Relaxed point defects in InAlB2O6 (R-3)

Each is one defect in a periodic cell, named by the atoms that it adds and removes. Nearby atoms may have rearranged, and its site needn't be the most stable one. Unless it was free, the lattice is the bulk crystal's, which may come from another functional.

One interstitial O atom (Al11B22In11O67, charge -2), relaxed in r2SCAN:
111
Lattice="-2.3235 -1.3415 9.7582 -9.294 2.683 -4.8791 2.3235 -9.3904 -4.8791" pbc="T T T"
Al -6.968 -4.04 -7.346
O -5.604 -6.801 -6.151
B -6.977 -6.686 -6.181
B -2.319 -6.692 -6.182
O -7.552 -5.442 -6.169
O -5.433 -3.847 -6.225
O -7.874 -2.805 -6.194
O -3.124 -7.797 -6.127
In -4.622 -5.335 -4.852
In -6.786 -1.345 -4.896
O 0.785 -6.937 -3.552
O -1.712 -5.359 -3.557
B -2.248 -4.089 -3.562
O -8.292 -3.888 -3.557
O -8.667 -1.233 -3.575
O 0.606 -9.304 -3.463
B 0.002 -8.072 -3.493
B -4.627 -8.047 -3.538
O -1.367 -7.958 -3.503
O -5.999 -7.934 -3.542
O -8.46 -6.92 -3.54
O -3.846 -6.918 -3.533
O -6.365 -5.29 -3.548
B -6.916 -4.023 -3.515
O -3.624 -3.942 -3.531
O -6.098 -2.924 -3.525
B -9.259 0.011 -3.508
O -6.149 0.278 -3.492
O -8.531 1.178 -3.529
O -3.167 -1.506 -2.815
Al -6.949 -6.722 -2.419
Al -2.301 -6.73 -2.409
Al -9.258 -2.664 -2.448
Al -6.995 1.409 -2.385
Al -4.494 -2.699 -2.319
B -2.484 -1.396 -1.558
O -1.011 -1.539 -1.42
O -5.58 -1.422 -1.38
B -6.949 -1.307 -1.368
O -2.89 -8.144 -1.288
O -5.42 -6.514 -1.294
O -0.752 -6.502 -1.281
O -7.891 -5.486 -1.323
O -3.248 -5.515 -1.288
B -9.263 -5.362 -1.339
B -4.615 -5.391 -1.318
B 0.047 -5.374 -1.321
O -5.207 -4.153 -1.316
O -0.552 -4.141 -1.319
O -7.734 -2.444 -1.345
O -7.553 -0.069 -1.29
O -10.081 1.572 -1.254
O -2.802 -0.008 -1.108
O -3.213 -2.505 -0.893
In -0.127 -0.09 -0.059
In 0.004 -8.051 0.049
In -4.637 -8.048 0.021
In -6.947 -4.002 -0.025
In -9.294 -0.003 0.01
In -4.585 -0.041 0.004
In -2.251 -4.032 0.063
O -8.752 -3.983 1.181
O -5.948 -2.523 1.191
O -8.473 -1.572 1.226
O -1.755 -7.966 1.35
O -6.38 -7.914 1.346
B -6.991 -6.687 1.324
O -8.361 -6.604 1.29
O -3.685 -6.574 1.325
O -6.192 -5.557 1.309
O -1.497 -5.603 1.325
B -9.26 -2.705 1.291
B -4.585 -2.678 1.34
O -6.369 0.099 1.292
B -2.316 -6.716 1.365
O -4.037 -3.939 1.371
O -1.337 -2.574 1.409
O -3.828 -1.541 1.439
Al -4.636 -5.354 2.449
Al -6.934 -1.356 2.366
Al -2.35 -9.432 2.489
Al -2.316 -1.356 2.508
O -7.614 -2.892 3.127
B -6.97 -4.056 3.387
O -0.548 -6.794 3.538
O -3.091 -5.174 3.547
O -5.604 -4.155 3.539
O -5.419 -1.123 3.496
O -7.908 -0.147 3.55
B -4.634 -0.01 3.544
O -0.766 -9.159 3.571
O -3.271 -8.15 3.581
O -5.216 -6.777 3.579
O -0.948 -4.155 3.575
B -2.328 -4.027 3.574
O -2.908 -2.786 3.644
O -10.066 -1.147 3.576
O -3.262 -0.12 3.621
B -9.284 -0.016 3.552
O -9.866 1.233 3.588
In -2.284 -6.706 4.884
In -4.766 -2.678 4.975
O -6.933 -2.321 5.26
B -7.136 -1.231 5.994
O -3.717 -4.38 6.079
O -1.33 -5.253 6.207
O -1.723 -2.58 6.207
B -2.308 -1.33 6.229
O -3.66 -1.157 6.186
O -6.207 -0.216 6.225
Al -2.32 -4.038 7.308

One interstitial O atom (Al11B22In11O67, charge -1, atomic moments summing to 0.9 μB), loosely relaxed in r2SCAN:
111
Lattice="-2.3235 -1.3415 9.7582 -9.294 2.683 -4.8791 2.3235 -9.3904 -4.8791" pbc="T T T"
Al -6.964 -4.039 -7.335
O -3.12 -7.803 -6.151
O -5.6 -6.816 -6.171
B -6.972 -6.696 -6.195
B -2.317 -6.69 -6.191
O -7.548 -5.451 -6.179
O -5.435 -3.83 -6.208
O -7.892 -2.812 -6.192
In -4.625 -5.358 -4.871
In -6.874 -1.343 -4.885
O -6.009 -7.932 -3.551
O 0.793 -6.933 -3.554
O -1.721 -5.36 -3.56
O -6.368 -5.283 -3.552
B -2.268 -4.099 -3.567
O -8.298 -3.888 -3.558
O -8.674 -1.239 -3.567
O 0.599 -9.305 -3.501
B 0.006 -8.064 -3.509
B -4.637 -8.049 -3.542
O -1.364 -7.954 -3.516
O -8.483 -6.919 -3.548
O -3.85 -6.925 -3.541
B -6.926 -4.024 -3.527
O -3.646 -3.964 -3.534
O -6.109 -2.913 -3.542
B -9.263 0.009 -3.516
O -6.111 0.246 -3.549
O -8.515 1.161 -3.542
O -3.166 -1.642 -2.807
Al -6.964 -6.719 -2.43
Al -2.307 -6.73 -2.418
Al -9.256 -2.675 -2.435
Al -6.98 1.391 -2.409
Al -4.57 -2.754 -2.331
B -2.464 -1.36 -1.515
O -1.016 -1.501 -1.417
O -5.568 -1.439 -1.382
B -6.941 -1.321 -1.365
O -2.887 -8.141 -1.297
O -5.429 -6.509 -1.311
O -0.765 -6.503 -1.288
O -7.897 -5.487 -1.321
O -3.256 -5.513 -1.291
B -4.623 -5.392 -1.32
B 0.031 -5.376 -1.328
O -5.222 -4.155 -1.302
O -0.559 -4.136 -1.324
O -7.725 -2.456 -1.334
O -7.538 -0.08 -1.308
O -2.86 -0.009 -1.17
O -3.182 -2.513 -0.931
In -0.081 -0.071 -0.052
In 0.006 -8.05 0.034
In -4.635 -8.02 0.007
In -6.964 -4.017 -0.002
In -9.292 -0.005 0.003
In -4.616 -0.013 0.008
In -2.252 -4.055 0.072
O -5.98 -2.537 1.24
O -1.739 -7.956 1.348
O -6.381 -7.926 1.333
B -6.987 -6.695 1.325
O -8.356 -6.597 1.297
O -3.679 -6.566 1.322
O -6.184 -5.569 1.307
O -1.492 -5.598 1.333
O -8.724 -3.958 1.251
B -9.265 -2.691 1.318
B -4.61 -2.679 1.346
O -8.478 -1.56 1.263
O -6.382 0.094 1.295
B -2.31 -6.71 1.363
O -4.053 -3.936 1.356
O -1.338 -2.566 1.381
O -3.84 -1.545 1.4
Al -4.641 -5.356 2.444
Al -6.944 -1.344 2.396
Al -2.338 -9.39 2.483
Al -2.316 -1.35 2.477
O -7.613 -2.833 3.31
B 0.026 -8.049 3.546
O -3.09 -5.166 3.54
O -5.606 -4.146 3.539
B -6.975 -4.039 3.455
O -5.417 -1.121 3.498
B -4.633 -0.006 3.538
O -0.775 -9.163 3.571
O -3.268 -8.142 3.586
O -5.217 -6.778 3.572
O -0.547 -6.797 3.559
O -0.934 -4.16 3.573
B -2.31 -4.034 3.553
O -2.886 -2.787 3.605
O -10.083 -1.133 3.572
O -0.786 -1.118 3.602
O -7.912 -0.139 3.568
O -3.26 -0.121 3.602
B -9.289 -0.009 3.552
O -9.868 1.24 3.575
In -2.295 -6.695 4.89
In -4.651 -2.7 4.906
O -6.716 -2.34 5.426
B -7.081 -1.188 6.021
O -3.732 -4.384 6.077
O -1.336 -5.247 6.21
O -1.738 -2.582 6.192
B -2.321 -1.332 6.223
O -3.684 -1.175 6.189
O -6.203 -0.152 6.24
Al -2.328 -4.03 7.308

One interstitial Al atom (Al12B22In11O66, charge +3), loosely relaxed in r2SCAN:
111
Lattice="-2.3235 -1.3415 9.7582 -9.294 2.683 -4.8791 2.3235 -9.3904 -4.8791" pbc="T T T"
Al -7.013 -4.048 -7.307
O -5.638 -6.868 -6.253
O -3.138 -7.825 -6.19
B -7.012 -6.721 -6.242
B -2.319 -6.716 -6.221
O -7.553 -5.456 -6.176
O -5.386 -3.774 -6.186
O -7.921 -2.813 -6.172
In -4.633 -5.615 -4.916
In -7.194 -1.228 -4.913
Al -4.645 -2.686 -4.718
O -3.747 -3.855 -3.661
O -6.11 -2.872 -3.666
O -4.083 -1.325 -3.651
O -6.003 -7.926 -3.567
O -8.46 -6.899 -3.564
O 0.793 -6.909 -3.551
O -6.327 -5.258 -3.582
O -1.783 -5.244 -3.558
B -6.946 -4.042 -3.586
B -2.318 -3.999 -3.584
O -8.292 -3.884 -3.56
O -6.03 0.075 -3.586
O -8.495 1.107 -3.597
B -4.64 -8.09 -3.506
B 0 -8.036 -3.534
O -1.369 -7.899 -3.542
O -3.833 -6.969 -3.52
O -8.77 -1.249 -3.526
Al -6.977 1.329 -2.463
Al -6.954 -6.704 -2.434
Al -2.316 -6.699 -2.41
Al -9.292 -2.703 -2.417
Al -4.636 -2.674 -2.126
O -7.548 -8.116 -1.326
O -2.906 -8.13 -1.297
O -5.44 -6.489 -1.291
O -0.798 -6.484 -1.303
O -7.917 -5.5 -1.327
O -3.278 -5.455 -1.33
B -4.645 -5.379 -1.312
B -0.004 -5.366 -1.341
O -5.246 -4.125 -1.269
O -0.559 -4.104 -1.316
O -7.731 -2.474 -1.336
O -3.077 -2.489 -1.273
O -0.938 -1.456 -1.33
B -6.981 -1.324 -1.316
B -2.298 -1.34 -1.321
O -7.556 -0.087 -1.324
O -2.925 -0.119 -1.334
O -5.599 -1.442 -1.245
In -4.645 -8.058 0.014
In -0.014 -8.05 0.009
In -9.29 -8.04 0.002
In -7.03 -4.052 -0.032
In -2.291 -4.061 0.04
In -9.3 0.006 -0.009
In -4.621 0.047 0.038
O -1.744 -7.975 1.331
O -6.388 -7.937 1.32
O -8.349 -6.572 1.338
O -3.693 -6.6 1.318
O -1.52 -5.608 1.338
O -4.072 -3.96 1.339
O -1.398 -2.537 1.299
O -8.493 -1.553 1.327
O -3.923 -1.579 1.324
O -6.384 0.057 1.33
O -1.762 0.1 1.302
B -6.983 -6.697 1.374
B -2.319 -6.729 1.35
O -6.216 -5.527 1.419
O -8.66 -3.922 1.422
B -9.287 -2.67 1.369
B -4.671 -2.728 1.387
B -0.037 -2.667 1.357
O -6.078 -2.683 1.459
Al -4.595 -5.403 2.447
Al -2.342 -1.33 2.407
Al -2.32 -9.391 2.467
Al -6.982 -1.302 2.459
B -6.942 -4.004 3.021
B 0.001 -8.062 3.547
B -2.294 -4.051 3.525
O -2.862 -2.794 3.501
O -10.1 -1.082 3.498
O -0.823 -1.134 3.54
B -9.295 0.037 3.517
O -0.796 -9.179 3.583
O -3.278 -8.186 3.57
O -5.218 -6.8 3.583
O -0.553 -6.803 3.596
O -3.11 -5.16 3.58
O -0.932 -4.17 3.574
O -5.624 -4.123 3.604
O -7.545 -2.815 3.595
O -5.46 -1.118 3.598
O -7.928 -0.121 3.58
O -3.293 -0.147 3.575
B -4.66 0.013 3.55
In -4.434 -2.539 4.847
In -2.32 -6.717 4.882
O -1.362 -5.255 6.197
O -3.886 -4.205 6.162
O -1.755 -2.578 6.163
B -6.991 -1.355 6.183
B -2.282 -1.308 6.242
O -3.658 -1.174 6.238
O -6.181 -0.27 6.207
Al -2.334 -4.01 7.291

One interstitial Al atom (Al12B22In11O66, charge +2, atomic moments summing to 0.7 μB), loosely relaxed in r2SCAN:
111
Lattice="-2.3235 -1.3415 9.7582 -9.294 2.683 -4.8791 2.3235 -9.3904 -4.8791" pbc="T T T"
Al -7.005 -4.046 -7.318
O -3.131 -7.836 -6.185
O -5.633 -6.88 -6.243
B -7.005 -6.725 -6.235
B -2.321 -6.72 -6.222
O -7.553 -5.463 -6.183
O -7.932 -2.81 -6.186
O -5.412 -3.805 -6.135
In -4.648 -5.595 -4.935
In -7.168 -1.229 -4.938
Al -4.643 -2.681 -4.761
O -4.074 -1.328 -3.652
O -6.02 -7.91 -3.563
O -6.335 -5.256 -3.564
O -1.791 -5.241 -3.558
B -6.935 -4.034 -3.564
B -2.329 -3.994 -3.573
O -8.283 -3.874 -3.56
O -3.755 -3.848 -3.644
O -6.093 -2.873 -3.639
O -6.022 0.064 -3.574
O -8.501 1.102 -3.581
B -4.656 -8.062 -3.505
B -0.009 -8.051 -3.529
O -1.378 -7.91 -3.541
O -8.474 -6.883 -3.548
O -3.843 -6.943 -3.531
O 0.775 -6.925 -3.549
O -8.742 -1.257 -3.528
B -9.32 -0.001 -3.519
Al -6.977 1.303 -2.451
Al -6.965 -6.685 -2.414
Al -2.327 -6.7 -2.414
Al -9.273 -2.703 -2.403
Al -4.653 -2.698 -2.132
O -7.546 -8.108 -1.312
O -2.907 -8.131 -1.298
O -5.428 -6.507 -1.315
O -0.804 -6.479 -1.31
O -7.906 -5.473 -1.29
O -3.281 -5.455 -1.322
B -4.654 -5.382 -1.305
B -0.012 -5.358 -1.342
O -0.577 -4.1 -1.306
O -7.721 -2.499 -1.309
O -3.091 -2.486 -1.266
O -0.953 -1.454 -1.313
O -5.595 -1.431 -1.279
B -6.98 -1.349 -1.307
B -2.315 -1.335 -1.311
O -7.556 -0.105 -1.309
O -2.93 -0.11 -1.325
O -5.26 -4.137 -1.247
In -4.639 -8.051 0.02
In -9.28 -8.038 0.011
In -0.009 -8.044 0.01
In -9.3 0 0.009
In -4.649 0.035 0.049
In -2.301 -4.061 0.059
In -7.012 -4.046 0.129
O -6.394 -8.017 1.315
O -1.733 -7.98 1.328
B -6.945 -6.756 1.341
O -8.313 -6.576 1.346
O -3.666 -6.598 1.321
O -6.101 -5.672 1.29
O -1.498 -5.608 1.332
O -8.838 -3.948 1.296
O -4.086 -3.923 1.339
B -9.356 -2.674 1.338
B -4.634 -2.657 1.344
O -1.384 -2.556 1.316
O -5.998 -2.483 1.292
O -8.516 -1.582 1.333
O -3.834 -1.54 1.317
O -6.404 0.09 1.338
O -1.746 0.096 1.316
B -2.298 -6.729 1.354
Al -4.604 -5.387 2.436
Al -6.983 -1.317 2.441
Al -2.322 -1.333 2.425
Al -2.31 -9.391 2.471
B -6.973 -4.035 2.955
B -2.287 -4.051 3.532
O -2.851 -2.791 3.522
O -10.112 -1.071 3.515
B -9.295 0.041 3.524
B -4.653 0.014 3.547
O -0.783 -9.177 3.594
O -3.279 -8.187 3.568
B 0.015 -8.053 3.559
O -5.217 -6.804 3.568
O -0.573 -6.809 3.562
O -3.105 -5.158 3.575
O -0.922 -4.172 3.581
O -5.625 -4.133 3.615
O -7.559 -2.812 3.614
O -5.453 -1.116 3.578
O -0.819 -1.136 3.557
O -7.93 -0.12 3.575
O -3.284 -0.134 3.583
In -4.443 -2.552 4.824
In -2.311 -6.72 4.883
O -1.428 -5.208 6.191
O -3.9 -4.198 6.184
O -1.753 -2.562 6.183
B -6.984 -1.365 6.187
B -2.289 -1.298 6.246
O -3.666 -1.18 6.235
O -6.174 -0.274 6.208
Al -2.349 -3.994 7.306

One interstitial B atom (Al11B23In11O66, charge +3), relaxed in r2SCAN:
111
Lattice="-2.3235 -1.3415 9.7582 -9.294 2.683 -4.8791 2.3235 -9.3904 -4.8791" pbc="T T T"
Al -6.963 -4.036 -7.326
O -3.143 -7.804 -6.263
O -5.62 -6.855 -6.27
B -6.99 -6.711 -6.26
B -2.327 -6.693 -6.282
O -7.543 -5.452 -6.206
O -5.402 -3.813 -6.227
O -7.908 -2.824 -6.215
In -4.654 -5.485 -4.993
In -7.063 -1.279 -4.999
O -3.809 -3.79 -3.688
O -6.024 -2.861 -3.676
O -4.109 -1.413 -3.677
O 0.565 -9.276 -3.604
O -6.03 -7.914 -3.601
O -8.493 -6.9 -3.608
O -3.848 -6.928 -3.599
O 0.81 -6.894 -3.578
O -6.288 -5.255 -3.562
O -1.859 -5.194 -3.587
B -6.875 -4.039 -3.572
B -2.365 -3.938 -3.58
O -8.216 -3.848 -3.585
B -4.65 -2.689 -3.631
O -8.729 -1.263 -3.61
B -9.285 0.005 -3.565
O -6.048 0.012 -3.564
O -8.484 1.117 -3.62
B -4.666 -8.045 -3.547
B 0.022 -8.013 -3.544
O -1.35 -7.84 -3.54
Al -6.966 -6.722 -2.471
Al -6.993 1.319 -2.487
Al -2.354 -6.662 -2.431
Al -9.241 -2.698 -2.433
O -7.556 -8.129 -1.36
O -7.952 -5.53 -1.388
B 0.023 -5.364 -1.4
O -0.537 -4.104 -1.395
O -0.938 -1.443 -1.355
O -7.577 -0.092 -1.354
O -2.905 -8.129 -1.331
O -5.431 -6.535 -1.344
O -0.808 -6.458 -1.325
B -4.671 -5.409 -1.283
O -3.301 -5.432 -1.325
O -7.696 -2.488 -1.33
B -6.987 -1.319 -1.284
B -2.294 -1.346 -1.287
O -2.957 -0.149 -1.335
O -5.325 -4.182 -1.133
O -3.023 -2.529 -1.127
O -5.6 -1.367 -1.119
Al -4.646 -2.699 -0.561
In -4.635 -8.096 -0.014
In -9.276 -8.039 -0.029
In 0.002 -8.03 -0.022
In -7.176 -4.166 0.032
In -2.104 -4.148 0.04
In -9.311 0.017 -0.036
In -4.656 0.236 0.045
O -6.382 -7.99 1.281
O -1.756 -8.016 1.291
B -2.313 -6.767 1.339
B -6.949 -6.736 1.314
O -8.321 -6.57 1.279
O -3.679 -6.601 1.288
O -1.476 -5.666 1.336
O -6.158 -5.607 1.297
O -8.771 -3.915 1.343
O -4.045 -3.896 1.258
B -9.338 -2.654 1.315
O -6.004 -2.598 1.277
O -1.359 -2.549 1.287
O -8.513 -1.553 1.274
O -3.898 -1.552 1.276
O -6.407 0.1 1.314
B -4.651 -2.681 1.57
Al -2.333 -9.444 2.422
Al -4.635 -5.388 2.404
Al -7.008 -1.319 2.413
Al -2.29 -1.316 2.398
O -0.83 -9.203 3.54
O -3.288 -8.199 3.53
B -0.035 -8.087 3.487
O -5.212 -6.782 3.531
O -0.563 -6.818 3.548
O -3.111 -5.147 3.524
O -0.928 -4.161 3.526
O -5.569 -4.103 3.49
B -6.952 -4.016 3.455
B -2.293 -4.04 3.484
O -7.551 -2.775 3.519
O -2.881 -2.783 3.459
O -10.103 -1.098 3.479
O -5.437 -1.126 3.503
O -0.807 -1.123 3.522
O -3.277 -0.124 3.519
B -9.302 0.022 3.494
B -4.644 0.016 3.5
O -7.935 -0.135 3.556
In -2.343 -6.708 4.85
In -4.536 -2.612 4.786
O -1.412 -5.214 6.142
O -1.758 -2.574 6.129
O -3.932 -4.16 6.183
B -7.025 -1.432 6.187
B -2.315 -1.317 6.178
O -3.693 -1.216 6.163
O -6.187 -0.367 6.167
Al -2.334 -3.982 7.26

One interstitial In atom (Al11B22In12O66, charge +3), loosely relaxed in r2SCAN:
111
Lattice="-2.3235 -1.3415 9.7582 -9.294 2.683 -4.8791 2.3235 -9.3904 -4.8791" pbc="T T T"
Al -6.943 -3.987 -7.42
O -5.628 -6.856 -6.286
B -7.002 -6.679 -6.281
O -3.154 -7.823 -6.153
B -2.323 -6.719 -6.204
O -7.499 -5.402 -6.229
O -7.861 -2.781 -6.189
In -4.608 -5.756 -4.879
In -7.22 -1.168 -4.911
In -4.737 -2.86 -4.797
O -5.982 -7.904 -3.6
O -8.46 -6.906 -3.604
O 0.806 -6.926 -3.574
O -6.339 -5.235 -3.633
O -8.349 -3.907 -3.564
O -6.027 0.053 -3.562
O -8.511 1.1 -3.597
B -4.628 -8.111 -3.48
B 0.01 -8.047 -3.529
O -1.359 -7.918 -3.516
O -3.795 -7.011 -3.472
O -1.725 -5.284 -3.522
B -2.298 -4.054 -3.497
B -7.008 -4.038 -3.519
O -4.058 -1.317 -3.471
O -8.789 -1.249 -3.524
O -3.715 -4.011 -3.448
O -6.248 -2.844 -3.43
Al -6.957 -6.704 -2.465
Al -6.982 1.309 -2.47
Al -2.279 -6.712 -2.371
Al -4.643 -2.656 -2.046
O -7.582 -8.079 -1.353
O -7.94 -5.495 -1.42
O -2.885 -8.127 -1.266
O -5.431 -6.502 -1.35
O -0.744 -6.478 -1.3
O -3.263 -5.495 -1.271
B -4.632 -5.395 -1.295
B 0.047 -5.357 -1.339
O -0.528 -4.103 -1.301
O -7.773 -2.479 -1.296
O -0.946 -1.458 -1.32
B -7.014 -1.339 -1.262
B -2.305 -1.335 -1.28
O -7.569 -0.09 -1.318
O -2.921 -0.108 -1.29
O -5.232 -4.142 -1.217
O -3.083 -2.477 -1.183
O -5.635 -1.469 -1.12
In -7.067 -4.135 -0.079
In 0.008 -8.057 -0.022
In -4.63 -8.039 0.037
In -2.268 -4.078 0.045
In -9.329 0.035 -0.032
In -4.614 0.046 0.063
O -8.311 -6.565 1.227
O -6.102 -5.635 1.23
O -8.765 -3.873 1.201
O -6.388 -7.995 1.314
O -1.728 -7.991 1.321
B -6.942 -6.731 1.293
O -1.522 -5.614 1.335
O -4.059 -3.991 1.336
B -9.317 -2.614 1.286
O -1.419 -2.539 1.32
O -8.511 -1.495 1.309
O -1.773 0.079 1.306
B -2.298 -6.749 1.356
O -3.672 -6.632 1.35
B -4.68 -2.799 1.447
B -0.059 -2.668 1.367
O -4.017 -1.618 1.378
O -6.382 0.037 1.354
O -6.164 -2.861 1.605
Al -4.591 -5.43 2.433
Al -2.356 -1.34 2.429
Al -2.329 -9.392 2.468
Al -0.019 -5.384 2.466
Al -7.049 -1.207 2.509
B -6.73 -3.683 2.812
O -7.597 -4.956 3.119
B -0.025 -8.069 3.491
O -0.589 -6.819 3.546
B -2.303 -4.055 3.537
O -5.486 -4.045 3.529
O -2.861 -2.791 3.534
O -7.53 -2.66 3.521
O -0.824 -1.087 3.532
O -10.108 -1.042 3.503
B -9.321 0.086 3.519
O -0.809 -9.188 3.564
O -3.289 -8.186 3.58
O -5.236 -6.796 3.603
O -3.104 -5.173 3.58
O -0.939 -4.166 3.573
O -5.475 -1.099 3.628
O -3.29 -0.152 3.576
O -7.953 -0.035 3.591
B -4.658 0.01 3.577
In -0.012 -10.721 4.873
In -2.299 -6.714 4.887
In -4.452 -2.559 4.877
O -1.395 -5.198 6.184
O -3.91 -4.23 6.201
O -1.766 -2.57 6.164
B -2.295 -1.304 6.232
O -3.671 -1.18 6.241
O -6.192 -0.268 6.239
B -6.981 -1.372 6.254
Al -2.343 -3.997 7.291

One interstitial In atom (Al11B22In12O66, charge +1), loosely relaxed in r2SCAN:
111
Lattice="-2.3235 -1.3415 9.7582 -9.294 2.683 -4.8791 2.3235 -9.3904 -4.8791" pbc="T T T"
Al -7.052 -3.936 -7.432
O -5.754 -7.003 -6.522
O -5.532 -3.57 -6.509
B -2.239 -6.76 -6.315
B -7.073 -6.746 -6.323
O -3.155 -7.79 -6.207
O -7.505 -5.438 -6.204
O -7.931 -2.771 -6.226
In -4.662 -5.351 -6.053
In -6.975 -1.37 -4.874
O -8.494 1.068 -3.711
O 0.758 -6.914 -3.587
In -4.635 -5.358 -3.643
O -8.406 -3.8 -3.586
O -8.731 -1.26 -3.572
O -5.997 0.11 -3.595
O 0.589 -9.299 -3.527
B -0.004 -8.06 -3.526
O -5.997 -7.855 -3.545
O -1.367 -7.937 -3.499
O -8.518 -6.918 -3.514
O -1.797 -5.269 -3.52
O -6.145 -2.918 -3.519
O -4.044 -1.227 -3.491
B -4.655 -8.147 -3.426
B -2.225 -3.96 -3.403
B -7.062 -3.947 -3.413
O -3.763 -7.146 -3.215
O -6.626 -5.218 -3.223
O -3.542 -3.697 -3.203
Al -7.002 1.25 -2.562
Al -2.244 -6.774 -2.293
Al -7.081 -6.724 -2.31
Al -4.622 -2.564 -2.287
O -7.578 -0.09 -1.358
O -0.763 -6.475 -1.259
B 0 -5.33 -1.321
O -0.593 -4.092 -1.32
O -7.772 -2.464 -1.33
O -5.626 -1.428 -1.253
O -0.944 -1.447 -1.307
B -7.001 -1.328 -1.327
B -2.311 -1.3 -1.264
O -2.892 -0.057 -1.274
O -2.823 -8.167 -1.158
O -5.464 -6.463 -1.222
O -7.986 -5.497 -1.177
O -3.285 -5.496 -1.231
O -5.205 -4.088 -1.198
B -4.653 -5.351 -1.119
O -3.13 -2.384 -1.137
In -4.608 -8.074 0.013
In 0.04 -8.058 0.035
In -7.019 -3.977 0.021
In -2.296 -3.997 0.028
In -9.289 0.047 0.01
In -0.03 -0.001 0.004
In -4.648 0.054 0.025
O -6.418 -7.96 1.226
B -6.97 -6.697 1.155
O -3.637 -6.553 1.208
O -8.799 -3.883 1.193
O -1.702 -7.948 1.344
B -2.28 -6.702 1.313
O -8.338 -6.552 1.263
O -6.158 -5.586 1.251
O -1.526 -5.552 1.326
O -4.059 -3.888 1.316
B -0.018 -2.7 1.296
B -9.337 -2.63 1.287
O -1.385 -2.552 1.34
O -8.519 -1.527 1.306
O -6.439 0.001 1.275
B -4.663 -2.65 1.364
O -6.038 -2.582 1.37
O -3.895 -1.515 1.359
Al -4.546 -5.326 2.342
Al -2.283 -9.394 2.45
Al -0.046 -5.338 2.463
Al -2.364 -1.357 2.458
Al -6.974 -1.33 2.454
O -5.003 -6.832 3.251
O -3.107 -5.132 3.545
B -6.968 -3.906 3.457
O -7.907 -0.077 3.54
B -9.282 -0.008 3.546
O -0.803 -9.179 3.586
O -3.219 -8.247 3.617
B -0.049 -8.03 3.6
O -0.627 -6.783 3.57
O -5.626 -4.193 3.576
O -0.952 -4.115 3.588
B -2.321 -4.002 3.559
O -2.935 -2.775 3.577
O -7.509 -2.663 3.632
O -10.052 -1.142 3.552
O -5.429 -1.132 3.604
O -0.899 -1.132 3.608
O -3.245 -0.137 3.604
B -4.61 -0.03 3.626
O -9.887 1.23 3.595
In -2.371 -6.674 4.877
In -4.658 -2.707 4.902
O -1.408 -5.206 6.187
O -3.751 -4.209 6.18
O -1.718 -2.567 6.212
B -6.946 -1.33 6.237
B -2.333 -1.341 6.231
O -3.702 -1.227 6.202
O -6.174 -0.195 6.242
Al -2.287 -3.984 7.333

One interstitial In atom (Al11B22In12O66, charge +4, atomic moments summing to 0.9 μB), loosely relaxed in r2SCAN:
111
Lattice="-2.3235 -1.3415 9.7582 -9.294 2.683 -4.8791 2.3235 -9.3904 -4.8791" pbc="T T T"
Al -6.994 -3.989 -7.491
O -5.616 -6.827 -6.288
B -6.992 -6.651 -6.285
B -2.335 -6.703 -6.182
O -7.48 -5.369 -6.239
O -7.824 -2.78 -6.223
O -3.173 -7.801 -6.124
In -7.224 -1.174 -4.896
In -4.602 -5.825 -4.809
In -4.689 -2.9 -4.842
O -5.973 -7.902 -3.574
O -8.454 -6.903 -3.593
O 0.777 -6.931 -3.6
O -6.338 -5.251 -3.614
B -7.011 -4.051 -3.55
O -8.35 -3.914 -3.578
O -6.029 0.047 -3.552
O -8.507 1.102 -3.594
B -0.012 -8.058 -3.538
O -1.377 -7.931 -3.508
O -1.724 -5.296 -3.507
B -2.294 -4.067 -3.488
O -6.239 -2.859 -3.515
O -4.062 -1.334 -3.494
O -8.797 -1.25 -3.529
B -4.624 -8.131 -3.439
O -3.795 -7.033 -3.384
O -3.719 -4.031 -3.444
Al -6.988 1.304 -2.461
Al -6.966 -6.706 -2.44
Al -2.263 -6.718 -2.342
Al -4.638 -2.657 -2.069
O -7.947 -5.499 -1.403
O -7.586 -8.087 -1.339
O -5.455 -6.485 -1.254
O -0.72 -6.486 -1.294
O -3.266 -5.493 -1.252
B -4.632 -5.385 -1.256
B 0.073 -5.366 -1.346
O -0.504 -4.114 -1.299
O -7.77 -2.463 -1.345
O -0.955 -1.472 -1.328
B -7.012 -1.323 -1.286
B -2.314 -1.344 -1.288
O -7.57 -0.077 -1.313
O -2.926 -0.114 -1.293
O -2.875 -8.136 -1.242
O -5.241 -4.132 -1.211
O -3.09 -2.486 -1.191
O -5.635 -1.465 -1.146
In -7.098 -4.081 -0.128
In -4.606 -8.072 0.048
In 0.001 -8.072 -0.016
In -2.247 -4.068 0.041
In -0.041 -0.016 -0.023
In -9.332 0.054 -0.03
In -4.615 0.039 0.056
O -8.803 -3.875 1.134
O -8.346 -6.596 1.227
O -6.385 -7.999 1.309
O -1.753 -7.986 1.321
B -6.998 -6.786 1.316
O -1.54 -5.611 1.335
O -4.06 -4.005 1.332
B -9.334 -2.607 1.264
O -1.417 -2.533 1.322
O -8.511 -1.502 1.304
O -1.779 0.078 1.304
B -2.318 -6.742 1.359
O -3.702 -6.627 1.367
O -6.181 -5.624 1.352
B -4.649 -2.797 1.426
B -0.057 -2.665 1.369
O -3.997 -1.618 1.366
O -6.381 0.022 1.352
O -6.145 -2.845 1.576
Al -0.029 -5.382 2.45
Al -2.346 -1.335 2.433
Al -2.336 -9.388 2.476
Al -4.54 -5.418 2.491
Al -7.062 -1.198 2.504
B -6.649 -3.606 2.76
O -7.512 -4.878 2.902
B -0.034 -8.068 3.49
O -0.594 -6.817 3.528
O -5.454 -4.015 3.516
B -2.284 -4.04 3.549
O -2.852 -2.784 3.539
O -7.518 -2.686 3.516
O -10.104 -1.053 3.507
O -0.813 -1.059 3.537
B -9.326 0.078 3.529
O -0.818 -9.186 3.569
O -3.303 -8.176 3.584
O -5.248 -6.774 3.642
O -3.084 -5.161 3.602
O -0.924 -4.156 3.575
O -5.48 -1.11 3.622
O -3.291 -0.164 3.583
O -7.955 -0.043 3.598
B -4.657 -0.002 3.58
In -2.3 -6.712 4.883
In -4.43 -2.543 4.897
O -1.407 -5.19 6.175
O -3.916 -4.239 6.205
O -1.768 -2.568 6.168
B -2.291 -1.3 6.244
O -6.197 -0.282 6.249
B -6.984 -1.389 6.253
O -3.665 -1.167 6.256
Al -2.342 -4.002 7.292
